Relaxed structures from a DFT study of these cases, among others:
- the reaction AlI* + F* + HI(g) → AlI2* + HF(g) at a top Al atom (originally bonded to 5 F) on α-AlF3(01-12) at its fivefold site
- the reaction AlI2* + F* → Al vacancy + AlFI2(g) at a top Al atom (originally bonded to 5 F) on α-AlF3(01-12) at its fivefold site
- the reaction Al* + 3 F* → Al vacancy + AlF3(g) at a top Al atom (originally bonded to 5 F) on α-AlF3(01-12) at its fivefold site
- the reaction Al* + 3 F* + 2 HI(g) → Al vacancy + AlFI2(g) + 2 HF(g) at a top Al atom (originally bonded to 5 F) on α-AlF3(01-12) at its fivefold site
- the vacancy left by removing a top Al atom (originally bonded to 5 F) and 3 F on α-AlF3(01-12) at its fivefold site
- the etch reaction AlF3(s) + 2 HI(g) → AlFI2(g) + 2 HF(g) of bulk AlF3 (R-3c)
- gaseous AlFI2
- the reaction AlI* + F* + SiI4(g) → AlI2* + SiFI3(g) at a top Al atom (originally bonded to 5 F) on α-AlF3(01-12) at its fivefold site

They can include metastable forms and reference structures, such as a clean host or a free molecule. Learned potentials proposed many of the starting structures, and made any amorphous part.

A slab (Al48F142I2), relaxed in r2SCAN+rVV10 with the first 56 atoms held:
192
Lattice="13.872 0 0 0.5614 13.8607 0 0 0 30" pbc="T T F"
F 6.68 0.451 6
F 13.616 0.451 6.001
F 3.353 3.916 6
F 10.285 3.914 6.001
F 6.958 7.379 6.001
F 13.898 7.383 6
F 3.633 10.847 6
F 10.57 10.849 6
F 1.965 0.369 7.363
F 8.901 0.369 7.363
F 3.991 1.794 7.396
F 10.927 1.794 7.397
F 5.574 3.834 7.363
F 12.509 3.834 7.362
F 0.663 5.26 7.395
F 7.6 5.259 7.396
F 2.246 7.3 7.363
F 9.181 7.299 7.362
F 4.272 8.725 7.396
F 11.207 8.725 7.395
F 5.854 10.765 7.363
F 12.791 10.765 7.363
F 0.944 12.19 7.396
F 7.88 12.19 7.396
Al 0.153 0.141 7.579
Al 7.089 0.141 7.579
Al 3.762 3.606 7.579
Al 10.697 3.606 7.58
Al 0.434 7.072 7.579
Al 7.37 7.071 7.579
Al 4.042 10.536 7.579
Al 10.978 10.537 7.579
Al 3.605 0.18 7.966
Al 10.541 0.18 7.967
Al 0.277 3.646 7.966
Al 7.214 3.645 7.967
Al 3.886 7.111 7.966
Al 10.822 7.111 7.965
Al 0.559 10.576 7.966
Al 7.494 10.576 7.966
F 6.93 1.913 8.076
F 13.866 1.913 8.076
F 2.002 3.298 8.083
F 8.938 3.297 8.086
F 3.603 5.378 8.076
F 10.539 5.378 8.075
F 5.611 6.763 8.085
F 12.546 6.763 8.082
F 7.211 8.843 8.075
F 14.147 8.843 8.077
F 2.283 10.227 8.084
F 9.219 10.228 8.083
F 3.883 12.308 8.076
F 10.819 12.308 8.077
F 5.891 13.693 8.084
F 12.827 13.693 8.084
F 4.117 3.335 9.438
F 11.05 3.353 9.447
F 0.815 6.804 9.423
F 7.741 6.802 9.417
F 4.422 10.264 9.424
F 11.363 10.287 9.423
F 1.102 13.729 9.423
F 8.038 13.727 9.426
F 3.308 0.597 9.622
F 10.216 0.601 9.606
F 6.883 4.056 9.616
F 13.89 4.066 9.622
F 3.567 7.531 9.615
F 10.498 7.575 9.598
F 7.183 11.004 9.616
F 14.123 10.995 9.62
F 9.043 4.072 10.848
F 11.226 5.51 10.811
F 5.478 0.587 10.89
F 12.408 0.586 10.89
F 0.7 2.003 10.909
F 7.616 2.004 10.898
F 4.265 5.467 10.883
F 5.727 7.516 10.868
F 12.681 7.557 10.855
F 0.95 8.941 10.898
F 7.876 8.946 10.873
F 2.416 10.985 10.887
F 9.35 11.004 10.889
F 4.57 12.398 10.883
F 11.507 12.428 10.893
F 2.126 4.038 10.992
Al 0.295 0.271 11.134
Al 7.229 0.27 11.14
Al 0.542 7.196 11.139
Al 7.484 7.199 11.132
Al 4.167 10.659 11.141
Al 11.102 10.681 11.135
Al 3.894 3.726 11.162
Al 10.8 3.783 11.234
Al 10.681 0.308 11.314
Al 4.017 7.195 11.346
Al 10.958 7.202 11.314
Al 7.634 10.668 11.346
Al 3.766 0.265 11.355
Al 0.387 3.733 11.381
Al 7.374 3.748 11.355
Al 0.702 10.665 11.353
F 3.518 2.021 11.639
F 10.413 2.02 11.609
F 5.617 3.408 11.616
F 12.543 3.373 11.553
F 7.091 5.508 11.621
F 14.028 5.503 11.624
F 2.263 6.879 11.608
F 9.198 6.9 11.589
F 3.778 8.963 11.617
F 10.706 8.992 11.597
F 5.883 10.345 11.616
F 12.816 10.366 11.624
F 7.392 12.432 11.624
F 14.336 12.432 11.623
F 2.574 13.795 11.616
F 9.506 13.792 11.625
F 6.954 0.728 12.893
F 13.871 0.722 12.877
F 3.647 4.191 12.906
F 10.56 4.197 12.862
F 14.12 7.642 12.89
F 7.14 7.673 12.861
F 3.867 11.124 12.883
F 10.81 11.213 12.883
F 11.382 6.952 13.005
F 11.081 0.074 13.095
F 7.749 3.481 13.091
F 4.391 6.906 13.069
F 1.092 10.381 13.078
F 8.017 10.375 13.069
F 4.752 13.837 13.071
F 0.621 3.463 13.16
F 11.572 9.07 14.153
F 9.31 7.662 14.26
F 2.179 0.613 14.365
F 4.309 2.108 14.433
F 2.365 7.446 14.445
F 4.532 9.036 14.372
F 12.962 11.032 14.435
F 1.315 12.487 14.407
F 8.18 12.504 14.382
Al 0.458 0.35 14.495
Al 7.341 0.378 14.532
F 9.133 0.518 14.521
F 5.772 4.052 14.531
F 0.778 5.541 14.513
F 7.912 5.622 14.457
Al 0.615 7.299 14.545
Al 7.593 7.347 14.497
Al 11.23 10.724 14.487
Al 4.279 10.772 14.525
F 6.024 10.983 14.466
Al 4.017 3.845 14.558
Al 11.068 7.421 14.783
Al 10.869 0.144 14.868
Al 3.923 0.365 14.906
F 12.461 3.834 14.897
Al 7.601 3.851 14.913
Al 4.159 7.288 14.905
Al 7.799 10.75 14.906
Al 0.869 10.75 14.916
F 2.352 3.515 15.033
Al 0.5 3.772 15.014
F 10.687 5.718 15.029
F 9.606 10.406 15.038
F 13.22 13.797 14.962
F 5.726 0.07 15.124
F 7.307 2.019 15.131
F 9.428 3.563 15.111
F 5.963 7.005 15.073
F 12.847 7.067 15.111
F 0.55 8.965 15.137
F 2.66 10.444 15.12
F 4.164 12.425 15.121
F 0.278 1.934 15.201
F 3.876 5.489 15.166
F 7.458 8.971 15.164
F 11.083 12.333 15.256
Al 10.954 4.169 15.792
F 10.771 8.089 16.288
F 3.594 0.764 16.486
F 7.361 4.215 16.519
F 3.887 7.751 16.478
F 0.557 11.216 16.483
F 7.599 11.226 16.486
F 0.438 4.134 16.632
I 10.929 1.486 16.997
I 11.097 5.012 18.126

A slab (Al48F142I2), relaxed in r2SCAN+rVV10 with the first 56 atoms held:
192
Lattice="13.872 0 0 0.5614 13.8607 0 0 0 30" pbc="T T F"
F 6.68 0.451 6
F 13.616 0.451 6.001
F 3.353 3.916 6
F 10.285 3.914 6.001
F 6.958 7.379 6.001
F 13.898 7.383 6
F 3.633 10.847 6
F 10.57 10.849 6
F 1.965 0.369 7.363
F 8.901 0.369 7.363
F 3.991 1.794 7.396
F 10.927 1.794 7.397
F 5.574 3.834 7.363
F 12.509 3.834 7.362
F 0.663 5.26 7.395
F 7.6 5.259 7.396
F 2.246 7.3 7.363
F 9.181 7.299 7.362
F 4.272 8.725 7.396
F 11.207 8.725 7.395
F 5.854 10.765 7.363
F 12.791 10.765 7.363
F 0.944 12.19 7.396
F 7.88 12.19 7.396
Al 0.153 0.141 7.579
Al 7.089 0.141 7.579
Al 3.762 3.606 7.579
Al 10.697 3.606 7.58
Al 0.434 7.072 7.579
Al 7.37 7.071 7.579
Al 4.042 10.536 7.579
Al 10.978 10.537 7.579
Al 3.605 0.18 7.966
Al 10.541 0.18 7.967
Al 0.277 3.646 7.966
Al 7.214 3.645 7.967
Al 3.886 7.111 7.966
Al 10.822 7.111 7.965
Al 0.559 10.576 7.966
Al 7.494 10.576 7.966
F 6.93 1.913 8.076
F 13.866 1.913 8.076
F 2.002 3.298 8.083
F 8.938 3.297 8.086
F 3.603 5.378 8.076
F 10.539 5.378 8.075
F 5.611 6.763 8.085
F 12.546 6.763 8.082
F 7.211 8.843 8.075
F 14.147 8.843 8.077
F 2.283 10.227 8.084
F 9.219 10.228 8.083
F 3.883 12.308 8.076
F 10.819 12.308 8.077
F 5.891 13.693 8.084
F 12.827 13.693 8.084
F 11.106 3.319 9.384
F 4.125 3.355 9.422
F 0.8 6.805 9.423
F 7.751 6.808 9.427
F 4.416 10.267 9.416
F 11.35 10.285 9.43
F 1.068 13.746 9.434
F 8.049 13.737 9.411
F 3.275 0.601 9.603
F 10.25 0.619 9.632
F 13.795 4.039 9.628
F 7.013 4.072 9.63
F 3.57 7.523 9.614
F 10.511 7.46 9.631
F 7.182 10.991 9.613
F 14.109 11.003 9.614
F 5.461 0.594 10.826
F 4.551 12.406 10.847
F 12.376 0.616 10.922
F 0.63 2.02 10.896
F 7.657 2.016 10.894
F 2.113 4.056 10.852
F 4.276 5.477 10.912
F 5.735 7.524 10.871
F 12.648 7.487 10.87
F 0.926 8.949 10.879
F 7.877 8.941 10.891
F 2.395 10.998 10.867
F 9.343 10.995 10.883
Al 10.869 3.687 11.045
F 9.148 4.076 11.042
F 11.487 12.426 10.951
Al 7.203 0.275 11.12
F 11.182 5.423 11.082
Al 0.544 7.207 11.145
Al 7.475 7.203 11.15
Al 4.149 10.675 11.133
Al 0.269 0.278 11.165
Al 3.869 3.734 11.171
Al 11.091 10.676 11.156
Al 3.744 0.272 11.328
Al 10.671 0.296 11.394
Al 0.429 3.745 11.384
Al 7.363 3.731 11.399
Al 4.016 7.21 11.355
Al 10.945 7.218 11.382
Al 0.69 10.68 11.357
Al 7.622 10.671 11.351
F 5.614 3.352 11.505
F 3.48 2.02 11.584
F 7.118 5.496 11.615
F 14.027 5.502 11.603
F 2.257 6.892 11.608
F 9.196 6.894 11.626
F 3.758 8.982 11.589
F 10.701 8.971 11.595
F 12.806 10.349 11.609
F 5.868 10.354 11.605
F 7.384 12.435 11.588
F 14.299 12.444 11.619
F 2.546 13.806 11.596
F 9.487 13.83 11.618
F 10.436 2.097 11.665
F 12.496 3.447 11.696
F 6.879 0.71 12.836
F 13.835 0.75 12.903
F 3.508 4.146 12.875
F 7.172 7.65 12.896
F 14.071 7.691 12.86
F 10.777 11.074 12.902
F 3.832 11.152 12.862
F 4.729 13.821 13.02
F 11.008 0.153 13.135
F 0.805 3.434 13.084
F 7.845 3.487 13.111
F 4.427 7.011 13.057
F 11.328 6.981 13.093
F 1.077 10.437 13.078
F 8.009 10.389 13.064
F 5.714 4.355 13.717
F 4.371 2.124 14.238
F 0.969 5.614 14.228
F 2.132 0.606 14.299
F 2.367 7.616 14.348
F 8.144 12.529 14.335
F 4.496 9.121 14.421
F 5.981 11.04 14.392
F 12.914 10.966 14.406
Al 7.248 0.387 14.495
F 8.974 0.667 14.541
Al 0.642 7.319 14.502
F 9.289 7.439 14.471
Al 4.228 10.853 14.523
F 1.122 12.577 14.516
Al 0.389 0.47 14.565
Al 4.156 3.901 14.564
F 7.659 5.6 14.565
Al 7.533 7.361 14.564
F 11.396 9.025 14.591
Al 11.176 10.787 14.567
F 10.952 2.329 14.704
F 12.819 3.989 14.71
Al 3.885 0.448 14.836
Al 7.026 3.873 14.843
F 6.949 2.064 14.92
F 10.82 5.33 14.942
Al 11.074 7.191 14.934
Al 4.097 7.371 14.902
Al 0.795 10.779 14.941
Al 7.74 10.819 14.9
Al 10.762 0.458 15.002
Al 0.751 3.9 14.956
F 3.837 5.598 15.016
F 5.657 0.016 15.099
F 12.584 0.288 15.103
F 2.509 3.504 15.057
F 12.894 6.951 15.085
F 0.496 8.966 15.116
F 7.485 9.017 15.135
F 2.597 10.535 15.106
F 9.536 10.534 15.127
F 4.111 12.495 15.114
F 11.1 12.47 15.081
F 5.902 7.135 15.16
F 0.435 2.079 15.259
Al 11.318 3.781 15.711
F 5.453 3.821 15.873
F 3.561 0.923 16.392
F 0.761 4.61 16.464
F 10.774 7.404 16.549
F 3.754 7.781 16.476
F 0.461 11.142 16.525
F 7.432 11.275 16.466
F 10.471 0.647 16.621
I 8.695 3.767 16.825
I 12.175 3.424 17.998

A slab (Al48F142I2), relaxed in r2SCAN+rVV10 with the first 56 atoms held:
192
Lattice="13.872 0 0 0.5614 13.8607 0 0 0 30" pbc="T T F"
F 6.68 0.451 6
F 13.616 0.451 6.001
F 3.353 3.916 6
F 10.285 3.914 6.001
F 6.958 7.379 6.001
F 13.898 7.383 6
F 3.633 10.847 6
F 10.57 10.849 6
F 1.965 0.369 7.363
F 8.901 0.369 7.363
F 3.991 1.794 7.396
F 10.927 1.794 7.397
F 5.574 3.834 7.363
F 12.509 3.834 7.362
F 0.663 5.26 7.395
F 7.6 5.259 7.396
F 2.246 7.3 7.363
F 9.181 7.299 7.362
F 4.272 8.725 7.396
F 11.207 8.725 7.395
F 5.854 10.765 7.363
F 12.791 10.765 7.363
F 0.944 12.19 7.396
F 7.88 12.19 7.396
Al 0.153 0.141 7.579
Al 7.089 0.141 7.579
Al 3.762 3.606 7.579
Al 10.697 3.606 7.58
Al 0.434 7.072 7.579
Al 7.37 7.071 7.579
Al 4.042 10.536 7.579
Al 10.978 10.537 7.579
Al 3.605 0.18 7.966
Al 10.541 0.18 7.967
Al 0.277 3.646 7.966
Al 7.214 3.645 7.967
Al 3.886 7.111 7.966
Al 10.822 7.111 7.965
Al 0.559 10.576 7.966
Al 7.494 10.576 7.966
F 6.93 1.913 8.076
F 13.866 1.913 8.076
F 2.002 3.298 8.083
F 8.938 3.297 8.086
F 3.603 5.378 8.076
F 10.539 5.378 8.075
F 5.611 6.763 8.085
F 12.546 6.763 8.082
F 7.211 8.843 8.075
F 14.147 8.843 8.077
F 2.283 10.227 8.084
F 9.219 10.228 8.083
F 3.883 12.308 8.076
F 10.819 12.308 8.077
F 5.891 13.693 8.084
F 12.827 13.693 8.084
F 4.131 3.357 9.419
F 0.822 6.811 9.414
F 7.755 6.809 9.427
F 4.421 10.267 9.418
F 11.355 10.271 9.427
F 1.076 13.731 9.428
F 8.041 13.723 9.406
F 11.034 3.381 9.528
F 3.27 0.598 9.604
F 10.243 0.585 9.632
F 6.975 4.086 9.621
F 13.815 4.064 9.611
F 3.581 7.529 9.618
F 10.466 7.53 9.595
F 7.183 10.989 9.613
F 14.107 11.005 9.613
F 5.454 0.587 10.829
F 2.123 4.08 10.819
F 12.663 7.529 10.817
F 12.381 0.588 10.914
F 0.664 2.012 10.865
F 7.633 2.009 10.877
F 4.283 5.491 10.918
F 5.749 7.546 10.893
F 7.89 8.942 10.884
F 0.946 8.957 10.87
F 2.403 11.004 10.866
F 9.35 10.984 10.896
F 4.554 12.408 10.858
F 9.093 4.086 11.045
F 11.213 5.475 11.001
F 11.486 12.398 10.951
Al 0.268 0.284 11.15
Al 7.205 0.272 11.108
Al 0.554 7.214 11.124
Al 7.488 7.201 11.142
Al 4.156 10.679 11.131
Al 11.1 10.665 11.143
Al 3.865 3.742 11.161
Al 3.738 0.28 11.326
Al 0.431 3.748 11.339
Al 10.953 7.209 11.267
Al 0.697 10.686 11.345
Al 7.624 10.67 11.345
Al 10.669 0.283 11.387
Al 7.358 3.737 11.369
Al 10.828 3.738 11.358
Al 4.026 7.219 11.357
F 5.604 3.364 11.51
F 3.475 2.028 11.58
F 7.104 5.515 11.619
F 14.028 5.523 11.583
F 2.263 6.911 11.623
F 9.218 6.9 11.627
F 3.761 8.988 11.597
F 10.714 8.955 11.589
F 5.872 10.348 11.611
F 12.815 10.337 11.611
F 7.378 12.426 11.588
F 14.308 12.441 11.622
F 2.544 13.804 11.604
F 9.477 13.799 11.61
F 10.423 2.025 11.696
F 12.566 3.412 11.669
F 6.871 0.692 12.824
F 14.049 7.736 12.847
F 13.832 0.757 12.89
F 3.492 4.159 12.867
F 7.256 7.693 12.903
F 10.782 10.996 12.921
F 3.838 11.15 12.868
F 0.897 3.451 13.024
F 11.377 7.017 13.005
F 4.701 13.834 13.029
F 7.765 3.456 13.094
F 4.461 7.032 13.064
F 1.088 10.429 13.072
F 8.011 10.389 13.068
F 11.58 13.858 13.122
F 10.625 4.145 13.183
F 5.68 4.438 13.706
F 1.017 5.684 14.092
F 4.35 2.143 14.228
F 2.416 7.684 14.324
F 2.12 0.631 14.37
F 12.841 4.162 14.391
F 4.547 9.138 14.448
F 12.905 10.907 14.38
F 5.993 11.07 14.399
F 8.169 12.521 14.355
Al 7.256 0.387 14.476
Al 0.373 0.487 14.55
F 8.98 0.659 14.496
F 11.088 2.127 14.507
F 7.729 5.637 14.451
Al 0.71 7.356 14.461
Al 4.24 10.868 14.525
F 1.143 12.575 14.467
Al 4.129 3.923 14.552
Al 7.555 7.362 14.564
Al 11.178 10.805 14.584
Al 11.182 7.241 14.695
F 9.388 7.507 14.713
Al 3.895 0.462 14.84
Al 6.995 3.864 14.763
Al 0.737 3.956 14.841
F 6.906 2.046 14.904
Al 4.131 7.383 14.898
F 11.406 8.995 14.86
Al 0.819 10.802 14.909
Al 7.737 10.826 14.888
Al 10.782 0.408 14.974
F 3.813 5.623 15.013
F 12.611 0.198 15.137
F 0.354 2.15 15.142
F 2.485 3.53 15.063
Al 11.228 3.812 15.076
F 12.915 7.041 15.095
F 0.53 8.979 15.119
F 7.493 9.013 15.133
F 2.611 10.536 15.111
F 9.544 10.497 15.119
F 11.102 12.434 15.136
F 4.107 12.503 15.124
F 6.224 13.852 15.072
F 5.936 7.109 15.171
F 10.904 5.644 15.254
F 5.432 3.821 15.839
F 0.712 4.792 16.292
F 3.628 0.93 16.41
F 3.783 7.787 16.475
F 7.465 11.231 16.477
F 14.307 11.162 16.486
F 10.421 0.61 16.578
I 8.745 3.758 16.606
I 12.109 3.396 17.477

A slab (Al48F142I2), relaxed in r2SCAN+rVV10 with the first 56 atoms held:
192
Lattice="13.872 0 0 0.5614 13.8607 0 0 0 30" pbc="T T F"
F 6.68 0.451 6
F 13.616 0.451 6.001
F 3.353 3.916 6
F 10.285 3.914 6.001
F 6.958 7.379 6.001
F 13.898 7.383 6
F 3.633 10.847 6
F 10.57 10.849 6
F 1.965 0.369 7.363
F 8.901 0.369 7.363
F 3.991 1.794 7.396
F 10.927 1.794 7.397
F 5.574 3.834 7.363
F 12.509 3.834 7.362
F 0.663 5.26 7.395
F 7.6 5.259 7.396
F 2.246 7.3 7.363
F 9.181 7.299 7.362
F 4.272 8.725 7.396
F 11.207 8.725 7.395
F 5.854 10.765 7.363
F 12.791 10.765 7.363
F 0.944 12.19 7.396
F 7.88 12.19 7.396
Al 0.153 0.141 7.579
Al 7.089 0.141 7.579
Al 3.762 3.606 7.579
Al 10.697 3.606 7.58
Al 0.434 7.072 7.579
Al 7.37 7.071 7.579
Al 4.042 10.536 7.579
Al 10.978 10.537 7.579
Al 3.605 0.18 7.966
Al 10.541 0.18 7.967
Al 0.277 3.646 7.966
Al 7.214 3.645 7.967
Al 3.886 7.111 7.966
Al 10.822 7.111 7.965
Al 0.559 10.576 7.966
Al 7.494 10.576 7.966
F 6.93 1.913 8.076
F 13.866 1.913 8.076
F 2.002 3.298 8.083
F 8.938 3.297 8.086
F 3.603 5.378 8.076
F 10.539 5.378 8.075
F 5.611 6.763 8.085
F 12.546 6.763 8.082
F 7.211 8.843 8.075
F 14.147 8.843 8.077
F 2.283 10.227 8.084
F 9.219 10.228 8.083
F 3.883 12.308 8.076
F 10.819 12.308 8.077
F 5.891 13.693 8.084
F 12.827 13.693 8.084
F 4.117 3.355 9.427
F 0.826 6.812 9.418
F 7.754 6.807 9.425
F 4.422 10.265 9.421
F 11.359 10.286 9.437
F 1.078 13.734 9.433
F 8.041 13.716 9.409
F 11.049 3.364 9.475
F 3.275 0.593 9.608
F 10.242 0.564 9.632
F 6.917 4.082 9.609
F 13.842 4.07 9.614
F 3.587 7.525 9.622
F 10.469 7.584 9.583
F 7.189 10.981 9.619
F 14.115 10.998 9.619
F 5.457 0.575 10.84
F 11.235 5.507 10.825
F 12.679 7.549 10.827
F 12.386 0.586 10.925
F 0.674 2.01 10.891
F 7.621 1.999 10.873
F 2.117 4.068 10.868
F 9.056 4.081 10.891
F 4.282 5.483 10.927
F 5.757 7.537 10.905
F 7.892 8.933 10.902
F 0.957 8.955 10.891
F 2.409 10.998 10.88
F 9.355 10.974 10.909
F 4.558 12.4 10.865
F 11.485 12.407 11.007
Al 7.209 0.266 11.112
Al 0.558 7.211 11.128
Al 7.5 7.186 11.141
Al 4.161 10.672 11.135
Al 0.272 0.284 11.155
Al 3.868 3.733 11.171
Al 10.963 7.196 11.246
Al 11.106 10.661 11.156
Al 3.742 0.272 11.331
Al 7.366 3.733 11.344
Al 10.805 3.78 11.289
Al 10.667 0.313 11.392
Al 0.412 3.747 11.356
Al 4.032 7.211 11.358
Al 0.702 10.684 11.355
Al 7.63 10.662 11.352
F 5.606 3.356 11.519
F 3.481 2.017 11.593
F 10.406 2.047 11.639
F 12.558 3.416 11.623
F 7.107 5.506 11.62
F 14.033 5.527 11.606
F 2.269 6.906 11.629
F 9.229 6.886 11.608
F 10.731 8.944 11.609
F 3.77 8.981 11.604
F 5.878 10.344 11.619
F 12.822 10.34 11.624
F 7.386 12.418 11.598
F 14.317 12.438 11.632
F 2.549 13.797 11.61
F 9.478 13.803 11.625
F 6.879 0.686 12.836
F 13.842 0.751 12.903
F 3.501 4.147 12.884
F 10.56 4.277 12.932
F 7.277 7.654 12.916
F 14.056 7.714 12.865
F 10.783 10.981 12.937
F 3.844 11.143 12.875
F 11.38 6.948 12.992
F 4.713 13.826 13.038
F 0.813 3.467 13.081
F 7.792 3.463 13.078
F 4.466 7.018 13.069
F 1.084 10.425 13.092
F 8.019 10.382 13.081
F 11.014 0.112 13.152
F 5.699 4.419 13.706
F 4.37 2.133 14.248
F 0.975 5.653 14.226
F 2.413 7.649 14.314
F 2.127 0.609 14.36
F 4.542 9.125 14.448
F 12.906 10.859 14.426
F 6 11.047 14.406
F 8.171 12.513 14.373
Al 7.262 0.38 14.485
F 8.984 0.658 14.55
F 7.723 5.598 14.52
Al 0.703 7.35 14.477
Al 4.246 10.856 14.529
F 1.127 12.562 14.494
Al 0.381 0.469 14.557
Al 4.153 3.911 14.559
Al 7.56 7.335 14.576
Al 11.178 10.781 14.596
F 11.033 2.245 14.718
Al 7.033 3.855 14.75
F 12.784 4.078 14.651
Al 11.176 7.159 14.682
F 9.391 7.418 14.724
Al 3.899 0.451 14.844
F 11.368 8.941 14.819
F 6.945 2.051 14.909
Al 0.736 3.908 14.909
Al 4.131 7.37 14.895
Al 0.825 10.785 14.932
Al 7.745 10.811 14.897
Al 10.779 0.435 14.998
F 3.833 5.607 15.028
F 5.672 0 15.093
F 12.605 0.229 15.134
F 2.501 3.52 15.067
F 12.906 7.028 15.109
F 7.528 8.988 15.138
F 2.618 10.53 15.12
F 11.12 12.437 15.104
F 4.124 12.491 15.131
F 0.381 2.104 15.214
F 5.938 7.107 15.178
F 0.547 8.96 15.153
F 9.551 10.499 15.155
F 10.937 5.584 15.378
Al 11.319 3.756 15.62
F 5.483 3.824 15.843
F 3.612 0.918 16.412
F 0.71 4.621 16.42
F 3.77 7.776 16.469
F 0.458 11.144 16.513
F 7.455 11.205 16.486
F 10.465 0.583 16.622
I 8.736 3.733 16.726
I 12.169 3.348 17.93

A slab (Al48F142I2), relaxed in r2SCAN+rVV10 with the first 56 atoms held:
192
Lattice="13.872 0 0 0.5614 13.8607 0 0 0 30" pbc="T T F"
F 6.68 0.451 6
F 13.616 0.451 6.001
F 3.353 3.916 6
F 10.285 3.914 6.001
F 6.958 7.379 6.001
F 13.898 7.383 6
F 3.633 10.847 6
F 10.57 10.849 6
F 1.965 0.369 7.363
F 8.901 0.369 7.363
F 3.991 1.794 7.396
F 10.927 1.794 7.397
F 5.574 3.834 7.363
F 12.509 3.834 7.362
F 0.663 5.26 7.395
F 7.6 5.259 7.396
F 2.246 7.3 7.363
F 9.181 7.299 7.362
F 4.272 8.725 7.396
F 11.207 8.725 7.395
F 5.854 10.765 7.363
F 12.791 10.765 7.363
F 0.944 12.19 7.396
F 7.88 12.19 7.396
Al 0.153 0.141 7.579
Al 7.089 0.141 7.579
Al 3.762 3.606 7.579
Al 10.697 3.606 7.58
Al 0.434 7.072 7.579
Al 7.37 7.071 7.579
Al 4.042 10.536 7.579
Al 10.978 10.537 7.579
Al 3.605 0.18 7.966
Al 10.541 0.18 7.967
Al 0.277 3.646 7.966
Al 7.214 3.645 7.967
Al 3.886 7.111 7.966
Al 10.822 7.111 7.965
Al 0.559 10.576 7.966
Al 7.494 10.576 7.966
F 6.93 1.913 8.076
F 13.866 1.913 8.076
F 2.002 3.298 8.083
F 8.938 3.297 8.086
F 3.603 5.378 8.076
F 10.539 5.378 8.075
F 5.611 6.763 8.085
F 12.546 6.763 8.082
F 7.211 8.843 8.075
F 14.147 8.843 8.077
F 2.283 10.227 8.084
F 9.219 10.228 8.083
F 3.883 12.308 8.076
F 10.819 12.308 8.077
F 5.891 13.693 8.084
F 12.827 13.693 8.084
F 4.128 3.346 9.421
F 0.812 6.802 9.418
F 7.757 6.804 9.414
F 11.355 10.238 9.425
F 4.418 10.269 9.421
F 1.1 13.734 9.417
F 11.052 3.365 9.468
F 8.005 13.762 9.468
F 3.318 0.606 9.619
F 10.234 0.609 9.605
F 6.927 4.069 9.616
F 13.84 4.071 9.617
F 3.559 7.539 9.611
F 10.492 7.538 9.607
F 7.19 10.994 9.615
F 14.108 11.001 9.614
F 11.506 12.376 10.834
F 12.403 0.592 10.857
F 0.68 2.023 10.889
F 7.613 2.02 10.932
F 2.119 4.078 10.891
F 4.263 5.491 10.874
F 11.208 5.475 10.935
F 5.73 7.545 10.854
F 12.666 7.522 10.866
F 0.942 8.947 10.874
F 7.891 8.942 10.854
F 2.406 10.992 10.869
F 9.36 10.971 10.894
F 4.562 12.411 10.882
F 5.471 0.612 10.959
F 9.082 4.079 10.979
Al 0.283 0.28 11.13
Al 3.872 3.745 11.139
Al 0.555 7.207 11.126
Al 7.479 7.215 11.123
Al 4.165 10.677 11.138
Al 11.103 10.66 11.138
Al 10.82 3.727 11.237
Al 7.223 0.278 11.254
Al 10.688 0.25 11.313
Al 7.34 3.749 11.348
Al 4.024 7.218 11.342
Al 10.947 7.201 11.304
Al 0.698 10.681 11.342
Al 3.756 0.285 11.362
Al 0.413 3.749 11.36
Al 7.632 10.67 11.354
F 10.429 2.009 11.621
F 3.475 2.052 11.612
F 5.581 3.435 11.589
F 12.549 3.402 11.615
F 7.082 5.53 11.583
F 14.028 5.519 11.616
F 2.265 6.892 11.614
F 9.207 6.896 11.619
F 3.764 8.976 11.61
F 10.731 8.953 11.642
F 5.875 10.334 11.604
F 12.818 10.34 11.616
F 7.381 12.413 11.623
F 14.319 12.439 11.612
F 2.554 13.81 11.594
F 9.524 13.766 11.591
F 13.854 0.746 12.864
F 3.565 4.223 12.872
F 7.176 7.698 12.855
F 14.105 7.685 12.864
F 3.829 11.132 12.871
F 10.805 11.082 12.915
F 7.024 0.679 12.992
F 7.67 3.545 13.049
F 10.658 4.198 13.033
F 11.705 13.668 12.986
F 4.105 0.003 13.071
F 0.759 3.519 13.104
F 11.369 6.942 13.059
F 4.435 6.952 13.057
F 8.041 10.334 13.054
F 1.072 10.401 13.069
F 11.4 1.999 13.969
F 9.211 0.716 14.275
F 2.417 7.601 14.346
F 5.999 11.042 14.331
F 8.189 12.484 14.278
F 2.141 0.657 14.404
F 4.279 2.175 14.402
F 5.704 4.196 14.446
F 7.919 5.675 14.364
F 9.384 7.692 14.374
F 4.554 9.089 14.426
F 12.92 11.035 14.411
F 1.261 12.537 14.393
Al 0.423 0.421 14.503
Al 3.979 3.897 14.521
F 0.915 5.643 14.48
Al 0.698 7.38 14.499
Al 7.584 7.379 14.5
Al 4.269 10.832 14.519
F 12.635 4.145 14.58
Al 11.179 10.918 14.588
Al 10.89 0.412 14.717
Al 10.982 3.543 14.722
Al 11.128 7.393 14.744
Al 7.43 0.373 14.816
F 11.454 9.126 14.799
Al 3.935 0.409 14.914
F 9.252 3.517 14.894
Al 7.467 3.872 14.866
Al 4.17 7.341 14.896
Al 0.852 10.815 14.898
Al 7.748 10.857 14.873
F 12.655 0.026 15.031
F 5.663 0.067 15.049
F 7.128 2.142 15.042
Al 0.559 3.866 14.968
F 12.891 7.118 15.038
F 0.242 2.057 15.131
F 2.352 3.564 15.091
F 3.809 5.555 15.108
F 5.965 7.038 15.094
F 0.547 9.008 15.136
F 7.488 9.002 15.121
F 2.635 10.488 15.099
F 9.571 10.561 15.149
F 4.126 12.458 15.141
F 11.102 12.555 15.224
F 7.978 0.078 16.365
F 7.315 4.374 16.448
F 3.567 0.844 16.477
F 3.821 7.743 16.472
F 0.503 11.23 16.471
F 7.38 11.157 16.46
F 0.343 4.269 16.566
I 10.581 5.827 16.643
I 10.971 1.902 16.959
